Relaxed point defects in Dy2O3 (C2/m)

Each is one defect in a periodic cell, named by the atoms that it adds and removes. Nearby atoms may have rearranged, and its site needn't be the most stable one. Unless it was free, the lattice is the bulk crystal's, which may come from another functional.

One interstitial H atom (Dy60HO90, charge -1), relaxed in r2SCAN:
151
Lattice="-5.4484 8.7131 -8.4656 -5.4484 -8.7131 -8.4656 -13.9116 0 -0.0066" pbc="T T T"
O -20.348 -0.01 -16.68
Dy -22.389 0.007 -15.785
Dy -18.604 -0.016 -15.35
O -9.512 -1.747 -14.539
O -16.498 0.012 -14.542
O -9.579 1.739 -14.529
O -18.774 -1.746 -14.024
O -11.812 -0.061 -14.018
O -18.781 1.733 -14.039
O -14.204 1.724 -13.804
O -14.394 -1.747 -13.715
O -21.294 0.015 -13.747
Dy -9.764 -3.473 -12.804
Dy -16.688 -1.747 -12.803
Dy -9.764 -0.022 -12.802
Dy -16.733 1.749 -12.798
Dy -9.728 3.501 -12.793
Dy -13.541 -3.473 -12.589
Dy -20.531 -1.748 -12.599
Dy -13.541 -0.022 -12.588
Dy -20.485 1.751 -12.603
Dy -13.579 3.501 -12.602
O -15.925 -3.508 -11.652
O -8.905 -1.748 -11.682
O -15.927 0.014 -11.652
O -15.846 3.474 -11.71
O -8.937 5.258 -11.654
O -9.096 -5.219 -11.593
O -9.097 1.725 -11.59
O -18.436 -5.232 -11.363
O -11.495 -3.431 -11.372
O -18.444 -1.749 -11.381
O -11.494 -0.064 -11.369
O -18.436 1.732 -11.364
O -11.499 3.523 -11.383
O -18.424 5.008 -11.333
O -13.728 -5.232 -10.865
O -20.718 -3.506 -10.859
O -13.798 -1.747 -10.851
O -20.718 0.01 -10.858
O -13.727 1.736 -10.864
O -20.759 3.435 -10.854
O -13.775 5.269 -10.861
Dy -11.595 -5.225 -10.133
Dy -18.611 -3.482 -10.055
Dy -18.611 -0.018 -10.054
Dy -11.594 1.729 -10.131
Dy -11.672 5.228 -10.033
Dy -18.702 -6.918 -9.932
Dy -11.755 -1.749 -9.938
Dy -18.702 3.417 -9.935
Dy -14.861 -6.983 -9.647
Dy -7.923 -5.22 -9.628
Dy -14.829 -3.502 -9.612
Dy -7.904 -1.747 -9.621
Dy -14.828 0.007 -9.612
Dy -7.922 1.724 -9.626
Dy -14.86 3.488 -9.648
Dy -7.869 5.227 -9.631
Dy -14.888 6.966 -9.629
O -16.879 -6.955 -8.723
O -9.943 -5.241 -8.703
O -16.87 -3.486 -8.722
O -9.938 -1.747 -8.723
O -16.869 -0.008 -8.722
O -9.943 1.747 -8.7
O -16.879 3.46 -8.725
O -9.91 5.229 -8.731
O -16.937 6.968 -8.726
O -12.406 -7.031 -8.502
O -12.399 -3.556 -8.503
O -5.464 -1.747 -8.487
O -12.4 0.058 -8.499
O -12.405 3.536 -8.499
O -5.458 -8.653 -8.423
O -5.456 -5.179 -8.432
O -5.458 1.682 -8.434
O -5.449 5.17 -8.434
O -12.385 6.966 -8.44
O -7.914 -6.968 -8.226
O -14.888 -5.254 -8.211
O -7.947 -3.483 -8.197
O -14.832 -1.747 -8.205
O -7.948 -0.013 -8.196
O -14.887 1.759 -8.21
O -7.912 3.474 -8.225
O -14.899 5.229 -8.216
O -7.92 6.966 -8.202
Dy -9.932 -6.988 -7.301
Dy -16.907 -5.225 -7.285
Dy -9.986 -3.487 -7.298
Dy -16.886 -1.747 -7.312
Dy -9.987 -0.008 -7.295
Dy -16.906 1.73 -7.286
Dy -9.931 3.495 -7.299
Dy -16.941 5.213 -7.322
Dy -9.955 6.966 -7.31
Dy -13.065 -5.296 -7.003
Dy -13.065 1.802 -7.001
Dy -6.11 6.967 -6.978
Dy -6.18 -3.486 -6.898
Dy -6.182 -0.009 -6.898
Dy -13.156 5.235 -6.884
Dy -6.263 -6.985 -6.795
Dy -6.261 3.489 -6.797
Dy -13.318 -1.744 -6.608
O -11.009 -5.279 -6.082
O -4.081 -3.449 -6.071
O -11.135 -1.747 -6.088
O -4.082 -0.045 -6.072
O -11.009 1.785 -6.081
O -4.129 3.481 -6.067
O -11.05 5.209 -6.076
O -13.346 -3.704 -5.61
O -6.374 -1.747 -5.552
O -13.345 0.214 -5.602
O -13.332 3.487 -5.573
O -6.363 5.279 -5.557
O -6.36 -5.188 -5.545
O -6.36 1.696 -5.547
O -15.661 -1.747 -5.39
O -8.925 -3.453 -5.271
O -8.923 -0.042 -5.272
O -8.756 3.494 -5.337
O -15.845 5.204 -5.283
O -15.923 -5.238 -5.224
O -15.923 1.743 -5.224
Dy -11.344 -3.485 -4.35
Dy -4.318 -1.747 -4.335
Dy -11.348 -0.012 -4.342
Dy -4.278 1.717 -4.329
Dy -11.284 3.469 -4.332
H -13.185 -1.748 -4.238
Dy -14.972 -3.482 -4.121
Dy -8.075 -1.747 -4.133
Dy -14.973 -0.015 -4.116
Dy -8.13 1.717 -4.136
Dy -15.037 3.467 -4.138
O -3.485 -0.04 -3.191
O -10.397 1.743 -3.245
O -10.689 -1.751 -3.069
O -6.028 -1.747 -2.913
O -12.975 0.201 -2.858
O -6.05 1.694 -2.92
O -15.193 -1.749 -2.374
O -8.329 -0.052 -2.394
O -15.31 1.782 -2.388
Dy -13.008 -1.756 -1.849
Dy -6.226 -0.01 -1.568
Dy -2.422 -0.008 -1.165
O -4.462 -0.011 -0.267

One interstitial B atom (BDy30O45, charge +3), loosely relaxed in r2SCAN:
76
Lattice="-5.4484 1.7426 -8.4656 1.5074 -6.9705 -8.4623 -6.9558 -8.7131 -0.0033" pbc="T T T"
Dy -8.413 -10.441 -15.786
Dy -4.757 -6.905 -15.292
O -9.481 -12.205 -14.529
O -4.851 -8.688 -14.017
O -4.921 -5.121 -13.996
O -7.271 -10.453 -13.815
O -7.256 -6.928 -13.818
Dy -9.644 -10.466 -12.782
Dy -2.809 -5.178 -12.779
Dy -6.603 -12.205 -12.589
Dy -6.606 -8.699 -12.603
Dy -6.593 -5.246 -12.534
O -8.89 -12.228 -11.664
O -8.871 -8.688 -11.704
O -1.961 -6.943 -11.657
O -4.529 -5.241 -11.352
O -4.557 -8.703 -11.331
O -4.33 -1.733 -11.24
O -6.769 -13.997 -10.881
O -6.841 -10.461 -10.87
O -6.79 -6.896 -10.911
O -6.748 -3.431 -10.93
Dy -4.807 -10.447 -10.006
Dy -11.658 -8.668 -9.963
Dy -4.754 -6.969 -9.988
Dy -4.684 -3.519 -9.973
Dy -7.881 -12.204 -9.599
Dy -7.88 -8.712 -9.627
Dy -0.924 -6.962 -9.594
Dy -7.928 -5.233 -9.634
O -2.964 -10.465 -8.823
O -9.897 -8.651 -8.721
O -2.962 -7.022 -8.736
O -9.922 -5.215 -8.708
O -2.952 -3.5 -8.695
O -5.489 -12.202 -8.482
O -5.502 -8.725 -8.459
O 1.476 -6.964 -8.459
O -5.359 -5.206 -8.408
O -5.351 -1.753 -8.4
O -0.933 -8.768 -8.27
O -7.886 -3.451 -8.275
O -7.943 -10.442 -8.194
O -7.89 -6.935 -8.248
O -0.98 -5.26 -8.174
Dy -3.073 -5.291 -7.408
Dy -3.076 -1.693 -7.419
Dy -2.969 -8.747 -7.313
Dy -9.906 -6.943 -7.27
Dy -6.116 -13.921 -6.928
Dy -6.152 -10.493 -6.916
Dy -6.273 -3.481 -6.853
Dy -6.27 -7.046 -6.821
O -4.039 -10.444 -6.113
O -4.113 -7.01 -6.047
O -4.085 -3.486 -6.011
O -4.115 0.03 -6.038
O -6.366 -5.251 -5.56
O -6.239 -12.209 -5.511
O -6.438 -8.833 -5.534
O -8.756 -7.01 -5.326
O -2.162 -4.764 -5.301
O -2.155 -2.213 -5.307
B -2.915 -3.486 -5.125
Dy -4.321 -8.771 -4.342
Dy -4.464 -5.409 -4.335
Dy -4.452 -1.555 -4.317
Dy -8.11 -8.694 -4.053
Dy -0.755 -3.483 -3.921
O -3.418 -3.486 -3.652
O -3.536 -7.001 -3.182
O -6.035 -8.722 -2.904
O -6.059 -5.213 -2.878
O -1.304 -1.81 -2.458
Dy -6.201 -6.981 -1.577
Dy -2.466 -3.482 -1.209

One interstitial B atom (BDy30O45, charge +1), loosely relaxed in r2SCAN:
76
Lattice="-5.4484 1.7426 -8.4656 1.5074 -6.9705 -8.4623 -6.9558 -8.7131 -0.0033" pbc="T T T"
Dy -8.391 -10.424 -15.758
Dy -4.59 -6.966 -15.414
O -9.451 -12.119 -14.399
O -4.803 -5.16 -14.128
O -4.844 -8.615 -14.014
O -7.149 -10.406 -13.821
O -7.435 -6.944 -13.703
Dy -2.77 -5.211 -12.796
Dy -9.635 -10.462 -12.726
Dy -6.477 -5.225 -12.663
Dy -6.544 -12.17 -12.61
Dy -6.53 -8.651 -12.582
O -8.803 -12.2 -11.698
O -9.002 -8.716 -11.592
O -1.963 -6.914 -11.618
O -4.597 -1.797 -11.604
O -4.518 -8.63 -11.355
O -4.485 -5.195 -11.397
O -6.769 -10.4 -10.87
O -6.786 -6.889 -10.889
O -6.881 -3.555 -10.896
O -6.735 -13.945 -10.715
Dy -4.622 -10.413 -10.084
Dy -11.621 -8.787 -10.121
Dy -4.806 -3.469 -10.051
Dy -4.677 -6.904 -10.011
Dy -7.842 -12.156 -9.692
Dy -7.889 -8.704 -9.653
Dy -7.957 -5.233 -9.67
Dy -0.869 -6.978 -9.639
O -2.971 -3.473 -8.889
O -2.948 -10.402 -8.663
O -9.914 -8.778 -8.713
O -2.881 -6.866 -8.701
O -10.005 -5.282 -8.589
O -5.556 -1.752 -8.567
O -5.429 1.656 -8.556
O -5.299 -12.154 -8.494
O -5.36 -8.695 -8.441
O -5.394 -5.198 -8.447
O -7.833 -10.434 -8.263
O -7.886 -6.979 -8.264
O -7.932 -3.516 -8.267
O -0.952 -8.675 -8.174
O -0.889 -4.968 -7.847
Dy -2.96 -8.621 -7.302
Dy -9.833 -7.077 -7.286
Dy -3.179 -5.129 -7.289
Dy -2.864 -1.896 -7.253
Dy -5.748 -14.057 -7.171
Dy -6.054 -10.416 -7.021
Dy -6.234 -6.985 -6.837
B -1.064 -3.952 -6.812
Dy -6.309 -3.447 -6.811
O -6.865 -12.39 -6.052
O -4.156 -7.006 -6.053
O -4.201 -3.427 -6.065
O -4.12 -10.597 -5.962
O -4.05 0.05 -6.038
O -6.367 -8.793 -5.6
O -6.331 -5.233 -5.567
O -8.717 -6.971 -5.325
O -2.162 -5.363 -5.13
O -2.04 -1.679 -5.145
Dy -4.329 -8.749 -4.364
Dy -4.338 -5.241 -4.335
Dy -4.3 -1.675 -4.346
Dy -1.353 -3.523 -4.17
Dy -8.086 -8.729 -4.114
O -3.561 -3.466 -3.169
O -6.078 -8.807 -2.971
O -3.929 -7.005 -2.977
O -6.09 -5.159 -2.944
O -1.374 -1.743 -2.339
Dy -6.006 -6.988 -1.764
Dy -2.425 -3.459 -1.133

One interstitial B atom (BDy30O45, charge +2, atomic moments summing to 0.7 μB), loosely relaxed in r2SCAN:
76
Lattice="-5.4484 1.7426 -8.4656 1.5074 -6.9705 -8.4623 -6.9558 -8.7131 -0.0033" pbc="T T T"
Dy -8.403 -10.42 -15.755
Dy -4.6 -6.961 -15.408
O -9.439 -12.138 -14.415
O -4.776 -5.168 -14.12
O -4.85 -8.626 -14.022
O -7.227 -10.4 -13.779
O -7.424 -6.914 -13.724
Dy -2.764 -5.209 -12.796
Dy -9.566 -10.456 -12.705
Dy -6.437 -5.206 -12.68
Dy -6.551 -12.156 -12.591
Dy -6.546 -8.64 -12.588
O -8.81 -12.226 -11.663
O -8.957 -8.684 -11.598
O -1.93 -6.93 -11.645
O -4.551 -1.744 -11.564
O -4.52 -8.657 -11.362
O -4.492 -5.209 -11.412
O -6.851 -3.545 -11
O -6.794 -6.865 -10.928
O -6.803 -10.425 -10.846
O -6.726 -13.944 -10.689
Dy -11.6 -8.741 -10.084
Dy -4.778 -3.451 -10.085
Dy -4.692 -10.403 -10.032
Dy -4.729 -6.932 -10.042
Dy -7.955 -5.222 -9.693
Dy -7.837 -12.182 -9.621
Dy -7.872 -8.715 -9.624
Dy -0.89 -6.972 -9.625
O -2.976 -3.472 -8.868
O -2.937 -6.915 -8.753
O -2.966 -10.403 -8.67
O -9.899 -8.758 -8.7
O -10.001 -5.262 -8.616
O -5.538 -1.755 -8.561
O -5.357 -12.155 -8.474
O -5.405 -5.168 -8.489
O -5.412 1.652 -8.541
O -5.441 -8.709 -8.441
O -7.882 -6.946 -8.276
O -7.932 -3.504 -8.283
O -7.879 -10.447 -8.23
O -0.969 -8.678 -8.18
O -0.966 -5.12 -7.778
Dy -3.323 -5.169 -7.433
Dy -2.989 -8.632 -7.307
Dy -9.833 -7.046 -7.288
Dy -2.911 -1.84 -7.271
Dy -5.747 -14.047 -7.185
Dy -6.158 -10.486 -6.926
Dy -6.275 -7.004 -6.808
Dy -6.293 -3.43 -6.84
B -1.144 -4.427 -6.485
O -4.138 -6.931 -6.058
O -4.179 -3.446 -6.08
O -4.037 0.022 -6.053
O -4.145 -10.597 -5.973
O 0.018 -3.751 -5.972
O -6.344 -8.785 -5.571
O -6.34 -5.203 -5.574
O -1.867 -5.176 -5.465
O -8.673 -6.964 -5.343
O -1.956 -1.704 -5.207
Dy -4.312 -8.732 -4.356
Dy -4.365 -5.187 -4.357
Dy -4.293 -1.682 -4.349
Dy -8.082 -8.711 -4.113
Dy -1.246 -3.411 -4.015
O -3.482 -3.462 -3.209
O -6.058 -8.78 -2.96
O -3.894 -6.948 -3.031
O -6.065 -5.118 -2.958
O -1.347 -1.742 -2.347
Dy -5.997 -6.957 -1.78
Dy -2.455 -3.448 -1.113

One interstitial C atom (CDy30O45, charge +4), loosely relaxed in r2SCAN:
76
Lattice="-5.4484 1.7426 -8.4656 1.5074 -6.9705 -8.4623 -6.9558 -8.7131 -0.0033" pbc="T T T"
Dy -8.37 -10.486 -15.669
Dy -4.815 -6.927 -15.233
O -9.599 -12.015 -14.406
O -4.817 -8.763 -14.042
O -4.788 -5.1 -14.034
O -6.979 -6.928 -13.922
O -7.277 -10.465 -13.666
Dy -2.767 -5.206 -12.823
Dy -6.558 -12.259 -12.607
Dy -9.526 -10.476 -12.648
Dy -6.542 -8.656 -12.63
Dy -6.471 -5.216 -12.626
O -1.915 -7.004 -11.754
O -8.86 -8.638 -11.669
O -8.83 -12.257 -11.623
O -4.549 -1.796 -11.53
O -4.57 -8.639 -11.401
O -4.475 -5.231 -11.389
O -6.728 -13.99 -10.873
O -6.836 -6.873 -10.905
O -6.821 -3.516 -10.834
O -6.828 -10.429 -10.599
Dy -4.613 -10.439 -10.194
Dy -11.725 -8.745 -10.074
Dy -4.679 -3.524 -10.059
Dy -4.733 -6.919 -10.004
Dy -7.845 -8.596 -9.712
Dy -0.953 -6.972 -9.674
Dy -7.789 -12.281 -9.636
Dy -7.973 -5.209 -9.649
O -9.873 -8.781 -8.803
O -2.901 -3.435 -8.772
O -2.96 -6.974 -8.725
O -3.109 -10.415 -8.579
O -5.546 -8.624 -8.55
O -9.975 -5.222 -8.609
O -5.471 -12.201 -8.514
O -12.354 -6.983 -8.464
O -5.411 -1.761 -8.506
O -5.355 -5.203 -8.447
O -0.924 -8.706 -8.283
O -7.931 -6.935 -8.242
O -0.962 -5.266 -8.191
O -7.934 -3.474 -8.214
O -7.982 -10.665 -7.524
Dy -3.439 -1.73 -7.453
Dy -9.937 -7.04 -7.348
Dy -3.004 -5.204 -7.322
Dy -5.653 -10.326 -7.219
Dy -2.855 -8.62 -7.248
Dy -6.043 -14 -7.098
Dy -6.237 -7.016 -6.869
Dy -6.222 -3.565 -6.865
C -7.949 -11.056 -6.293
O -4.099 -3.465 -6.086
O -4.131 -0.024 -6.089
O -4.099 -7.082 -6.019
O -7.026 -11.872 -5.904
O -3.991 -10.482 -5.929
O -6.412 -8.879 -5.672
O -6.337 -5.289 -5.569
O -1.87 -1.903 -5.452
O -8.828 -6.993 -5.346
O -2.04 -5.256 -5.184
Dy -4.326 -5.285 -4.369
Dy -4.42 -8.747 -4.327
Dy -4.396 -1.746 -4.328
Dy -8.091 -8.684 -4.105
Dy -1.259 -3.644 -3.875
O -3.637 -3.5 -3.111
O -6.126 -8.796 -2.969
O -3.896 -7.003 -2.996
O -6.097 -5.192 -2.972
O -1.389 -1.828 -2.461
Dy -6.035 -6.981 -1.718
Dy -2.554 -3.487 -1.089

One interstitial C atom (CDy30O45, charge +3, atomic moments summing to 0.7 μB), loosely relaxed in r2SCAN:
76
Lattice="-5.4484 1.7426 -8.4656 1.5074 -6.9705 -8.4623 -6.9558 -8.7131 -0.0033" pbc="T T T"
Dy -8.419 -10.416 -15.733
Dy -4.627 -6.957 -15.397
O -9.477 -12.113 -14.398
O -4.786 -5.158 -14.114
O -4.858 -8.636 -14.017
O -7.27 -10.391 -13.749
O -7.425 -6.912 -13.717
Dy -2.764 -5.203 -12.794
Dy -9.554 -10.441 -12.682
Dy -6.58 -12.15 -12.594
Dy -6.555 -8.639 -12.579
Dy -6.422 -5.23 -12.641
O -1.944 -6.952 -11.658
O -8.837 -12.224 -11.64
O -8.985 -8.66 -11.572
O -4.57 -1.741 -11.573
O -4.532 -8.67 -11.357
O -4.493 -5.221 -11.402
O -6.851 -3.558 -11.001
O -6.797 -6.858 -10.923
O -6.833 -10.422 -10.829
O -6.769 -13.951 -10.633
Dy -11.614 -8.736 -10.087
Dy -4.762 -3.45 -10.089
Dy -4.71 -10.408 -10.026
Dy -4.732 -6.944 -10.042
Dy -0.902 -7.013 -9.665
Dy -7.986 -5.224 -9.689
Dy -7.844 -12.163 -9.628
Dy -7.885 -8.706 -9.612
O -2.974 -3.488 -8.818
O -2.992 -10.406 -8.653
O -9.92 -8.738 -8.702
O -2.933 -6.91 -8.747
O -10.049 -5.255 -8.599
O -5.407 -12.146 -8.46
O -5.404 -5.184 -8.478
O -5.524 -1.768 -8.55
O -5.446 1.651 -8.54
O -5.466 -8.716 -8.431
O -7.904 -6.935 -8.266
O -7.948 -3.516 -8.271
O -7.923 -10.446 -8.205
O -0.981 -8.694 -8.181
O -1 -5.08 -7.67
Dy -3.384 -5.193 -7.438
Dy -2.984 -8.63 -7.29
Dy -9.846 -7.038 -7.279
Dy -2.964 -1.789 -7.285
Dy -5.733 -14.059 -7.193
Dy -6.168 -10.441 -6.947
Dy -6.281 -6.984 -6.821
Dy -6.293 -3.425 -6.848
C -1.166 -4.428 -6.458
O -4.161 -3.468 -6.082
O -4.054 0.012 -6.06
O -4.18 -10.593 -5.952
O -4.142 -6.91 -6.045
O -0.069 -3.769 -5.992
O -6.367 -8.757 -5.581
O -6.372 -5.195 -5.574
O -1.818 -5.155 -5.497
O -8.741 -6.958 -5.309
O -1.959 -1.732 -5.227
Dy -4.336 -8.725 -4.346
Dy -4.423 -5.19 -4.333
Dy -4.314 -1.695 -4.347
Dy -8.104 -8.718 -4.14
Dy -1.273 -3.39 -3.958
O -3.5 -3.48 -3.196
O -6.097 -8.779 -2.968
O -3.927 -6.941 -3.018
O -6.11 -5.127 -2.948
O -1.369 -1.759 -2.346
Dy -6.035 -6.969 -1.775
Dy -2.482 -3.467 -1.089

One interstitial C atom (CDy60O90, charge +2), relaxed in r2SCAN:
151
Lattice="-5.4484 8.7131 -8.4656 -5.4484 -8.7131 -8.4656 -13.9116 0 -0.0066" pbc="T T T"
O -20.324 0.008 -16.693
Dy -22.341 0.015 -15.782
Dy -18.628 -0.036 -15.329
O -9.499 1.806 -14.555
O -9.526 -1.718 -14.519
O -16.53 -0.008 -14.528
O -18.803 1.786 -14.096
O -18.788 -1.768 -14.019
O -11.803 0.012 -14.029
O -21.234 0.012 -13.772
O -14.351 -1.728 -13.737
O -14.385 1.737 -13.716
Dy -9.767 -3.474 -12.826
Dy -16.719 -1.759 -12.796
Dy -9.729 0.022 -12.804
Dy -16.735 1.738 -12.825
Dy -9.821 3.51 -12.817
Dy -13.561 -3.495 -12.628
Dy -20.52 -1.746 -12.603
Dy -13.538 -0.007 -12.593
Dy -20.458 1.711 -12.574
Dy -13.527 3.445 -12.566
O -15.859 -3.498 -11.696
O -8.853 1.808 -11.748
O -9.033 -1.722 -11.613
O -16.013 -0.01 -11.626
O -15.985 3.43 -11.56
O -8.912 5.212 -11.635
O -9.217 -5.239 -11.544
O -18.44 5.277 -11.529
O -18.451 -5.213 -11.382
O -11.513 -3.447 -11.439
O -18.478 -1.771 -11.394
O -11.452 0.053 -11.378
O -18.472 1.727 -11.41
O -11.481 3.471 -11.357
O -13.694 -5.258 -10.888
O -20.794 -3.527 -10.89
O -13.727 -1.716 -10.869
O -20.7 0.021 -10.903
O -13.771 1.719 -10.864
O -20.671 3.518 -10.871
O -13.791 5.197 -10.868
Dy -11.533 -5.244 -10.226
Dy -18.643 -6.973 -10.095
Dy -18.707 -3.474 -10.052
Dy -11.6 -1.729 -10.12
Dy -18.594 -0.023 -10.072
Dy -18.552 3.493 -10.101
Dy -18.542 6.997 -10.058
Dy -11.709 1.742 -10.009
Dy -11.702 5.214 -10.013
Dy -14.859 -7.014 -9.696
Dy -14.83 -3.512 -9.663
Dy -14.905 -0.031 -9.657
Dy -7.976 -5.242 -9.645
Dy -7.898 -1.751 -9.605
Dy -7.89 1.746 -9.644
Dy -14.846 3.453 -9.589
Dy -14.819 6.958 -9.591
Dy -7.928 5.219 -9.509
O -16.903 -7.013 -8.797
O -16.907 -3.458 -8.847
O -9.99 -5.266 -8.665
O -9.942 -1.75 -8.675
O -16.911 -0.078 -8.685
O -9.926 1.735 -8.745
O -16.886 3.465 -8.703
O -9.955 5.213 -8.695
O -16.864 6.965 -8.695
O -12.358 -7.031 -8.503
O -19.294 -5.231 -8.45
O -12.362 -3.497 -8.482
O -5.579 -1.769 -8.519
O -19.325 1.746 -8.511
O -12.451 3.455 -8.467
O -19.324 5.226 -8.51
O -12.44 6.944 -8.47
O -12.369 -0.04 -8.435
O -14.881 -5.305 -8.281
O -7.915 -6.967 -8.204
O -7.959 -3.524 -8.224
O -14.861 -1.762 -8.247
O -7.931 0.018 -8.227
O -14.893 1.688 -8.219
O -7.93 3.463 -8.203
O -14.885 5.204 -8.196
O -7.938 6.965 -8.17
Dy -17.065 -5.209 -7.51
Dy -9.927 -7.017 -7.291
Dy -9.981 -3.503 -7.291
Dy -16.829 -1.86 -7.258
Dy -9.947 0.016 -7.324
Dy -16.928 1.698 -7.319
Dy -9.971 3.46 -7.29
Dy -16.914 5.212 -7.303
Dy -9.974 6.959 -7.273
Dy -12.974 -5.377 -7.167
Dy -13.082 -1.702 -7.03
Dy -6.161 -6.98 -6.902
Dy -6.264 -3.48 -6.852
Dy -6.158 -0.019 -6.932
Dy -13.187 1.73 -6.855
Dy -6.16 3.468 -6.908
Dy -13.156 5.209 -6.866
Dy -6.159 6.98 -6.893
C -15.315 -4.031 -6.259
O -4.179 -3.514 -6.063
O -4.092 -0.03 -6.057
O -11.079 1.718 -6.092
O -11.062 5.206 -6.074
O -11.107 -5.151 -5.994
O -11.145 -1.896 -5.974
O -4.092 3.468 -6.045
O -14.076 -3.659 -5.946
O -6.399 -5.261 -5.554
O -6.387 -1.719 -5.562
O -13.362 -0.063 -5.598
O -6.38 1.72 -5.606
O -6.363 5.223 -5.604
O -13.334 3.47 -5.548
O -15.733 -5.004 -5.422
O -8.949 -0.044 -5.281
O -15.827 1.752 -5.296
O -8.893 3.463 -5.299
O -15.858 5.217 -5.272
O -8.854 -3.501 -5.249
O -15.934 -1.737 -5.134
Dy -11.275 -0.026 -4.357
Dy -4.332 1.72 -4.362
Dy -4.313 -1.732 -4.342
Dy -11.257 3.48 -4.338
Dy -11.047 -3.491 -4.229
Dy -8.106 1.72 -4.166
Dy -8.065 -1.728 -4.105
Dy -15.077 0.038 -4.139
Dy -15.043 3.491 -4.143
Dy -15.129 -3.341 -3.804
O -10.485 1.723 -3.225
O -10.496 -1.71 -3.104
O -3.555 -0.004 -3.145
O -6.064 1.666 -2.97
O -6.036 -1.796 -2.897
O -13.024 0.01 -2.945
O -8.286 -0.035 -2.408
O -15.307 1.772 -2.415
O -15.238 -1.724 -2.303
Dy -6.189 -0.026 -1.594
Dy -2.45 -0.007 -1.145
O -4.472 -0.017 -0.229
O -13.901 -0.008 -0.021

One interstitial C atom (CDy60O90), loosely relaxed in r2SCAN:
151
Lattice="-5.4484 8.7131 -8.4656 -5.4484 -8.7131 -8.4656 -13.9116 0 -0.0066" pbc="T T T"
O -20.342 0.008 -16.672
Dy -22.365 0.022 -15.748
Dy -18.616 -0.018 -15.34
O -16.516 -0.021 -14.557
O -9.541 -1.738 -14.498
O -9.522 1.756 -14.536
O -18.781 -1.751 -14.01
O -11.807 -0.003 -14.024
O -18.774 1.721 -14.024
O -14.341 -1.745 -13.762
O -14.352 1.705 -13.774
O -21.275 -0.008 -13.729
Dy -9.761 -3.49 -12.777
Dy -16.7 -1.752 -12.82
Dy -9.751 -0.009 -12.781
Dy -16.741 1.722 -12.824
Dy -9.518 3.506 -12.821
Dy -13.546 -3.491 -12.611
Dy -20.519 -1.751 -12.569
Dy -13.552 -0.009 -12.611
Dy -20.476 1.723 -12.576
Dy -13.791 3.502 -12.576
O -15.912 -3.493 -11.685
O -15.948 -0.007 -11.66
O -8.779 5.266 -11.69
O -9.005 -5.238 -11.618
O -8.961 -1.745 -11.631
O -8.973 1.712 -11.61
O -15.976 3.478 -11.635
O -11.515 3.525 -11.537
O -18.442 -5.225 -11.367
O -11.496 -3.463 -11.366
O -18.437 -1.759 -11.377
O -11.496 0.002 -11.368
O -18.445 1.724 -11.375
O -18.491 5.184 -11.372
O -13.748 -5.237 -10.877
O -13.764 -1.731 -10.894
O -13.775 1.762 -10.86
O -20.713 3.438 -10.857
O -20.727 -3.492 -10.823
O -20.701 -0.017 -10.837
O -13.862 5.268 -10.792
Dy -11.654 -5.22 -10.073
Dy -18.595 -0.016 -10.063
Dy -11.667 1.751 -10.086
Dy -18.514 6.981 -10.131
Dy -18.642 -6.96 -10.03
Dy -18.617 -3.484 -10.049
Dy -11.702 -1.731 -10.011
Dy -18.626 3.463 -10.029
Dy -11.748 5.291 -10.011
Dy -14.834 -3.487 -9.66
Dy -14.855 -6.972 -9.646
Dy -7.908 -5.216 -9.592
Dy -7.899 -1.749 -9.59
Dy -14.849 0.024 -9.647
Dy -7.897 1.734 -9.614
Dy -14.871 3.502 -9.584
Dy -7.845 5.236 -9.622
Dy -14.917 6.979 -9.626
O -16.859 -3.472 -8.762
O -9.93 5.229 -8.792
O -16.881 -6.967 -8.739
O -9.938 -5.225 -8.714
O -9.939 -1.738 -8.71
O -16.876 0.009 -8.723
O -9.948 1.752 -8.736
O -16.894 3.49 -8.697
O -16.918 6.979 -8.654
O -12.417 -6.98 -8.469
O -12.403 -3.501 -8.469
O -5.465 -1.769 -8.458
O -12.41 0.065 -8.514
O -19.347 1.736 -8.464
O -12.422 3.512 -8.532
O -5.457 5.214 -8.458
O -12.4 6.943 -8.46
O -5.443 -8.66 -8.419
O -5.435 -5.206 -8.394
O -14.85 -1.732 -8.283
O -7.911 -6.966 -8.189
O -14.876 -5.225 -8.235
O -7.935 0.004 -8.185
O -14.888 1.749 -8.194
O -7.919 3.487 -8.212
O -14.907 5.24 -8.173
O -7.918 6.974 -8.215
O -7.925 -3.485 -8.128
Dy -16.899 -5.212 -7.35
Dy -9.963 -6.98 -7.31
Dy -10.018 -3.477 -7.304
Dy -16.854 -1.736 -7.305
Dy -9.973 0.003 -7.289
Dy -16.912 1.743 -7.285
Dy -9.95 3.499 -7.327
Dy -16.933 5.227 -7.271
Dy -9.958 6.963 -7.328
Dy -6.179 -6.976 -6.854
Dy -13.143 -5.252 -6.903
Dy -6.133 -3.435 -6.863
Dy -6.146 0.032 -6.923
Dy -13.119 1.755 -6.911
Dy -6.203 3.489 -6.853
Dy -13.173 5.228 -6.854
Dy -6.159 6.975 -6.912
Dy -13.272 -1.734 -6.785
O -11.058 -5.276 -6.075
O -4.001 -3.443 -6.141
O -11.133 -1.713 -6.073
O -4.056 -0.044 -6.065
O -11.029 1.777 -6.097
O -11.053 5.221 -6.106
O -4.108 3.479 -6.048
O -13.277 -3.538 -5.555
O -6.385 -1.669 -5.601
O -13.295 0.074 -5.55
O -6.363 1.722 -5.555
O -13.328 3.479 -5.555
O -6.361 5.245 -5.559
O -6.348 -5.246 -5.391
O -15.529 -1.74 -5.441
O -15.798 -5.234 -5.295
O -15.858 1.754 -5.258
O -8.85 3.475 -5.308
O -15.833 5.219 -5.257
O -9.077 -3.45 -5.246
O -8.941 -0.059 -5.233
Dy -11.259 3.48 -4.35
Dy -11.31 -3.473 -4.341
Dy -4.41 -1.841 -4.317
Dy -11.263 0.005 -4.337
Dy -4.292 1.706 -4.316
C -6.208 -4.224 -4.237
Dy -15.011 -3.473 -4.124
Dy -8.015 -1.844 -4.136
Dy -15.052 0.005 -4.132
Dy -8.116 1.705 -4.145
Dy -15.063 3.477 -4.109
O -3.489 -0.061 -3.216
O -10.467 1.756 -3.204
O -10.761 -1.739 -3.042
O -6.036 -1.687 -2.851
O -13.024 0.065 -2.916
O -6.044 1.725 -2.907
O -15.196 -1.709 -2.398
O -8.349 -0.038 -2.389
O -15.289 1.772 -2.37
Dy -6.255 0.035 -1.545
Dy -2.442 0 -1.171
O -4.477 0 -0.269
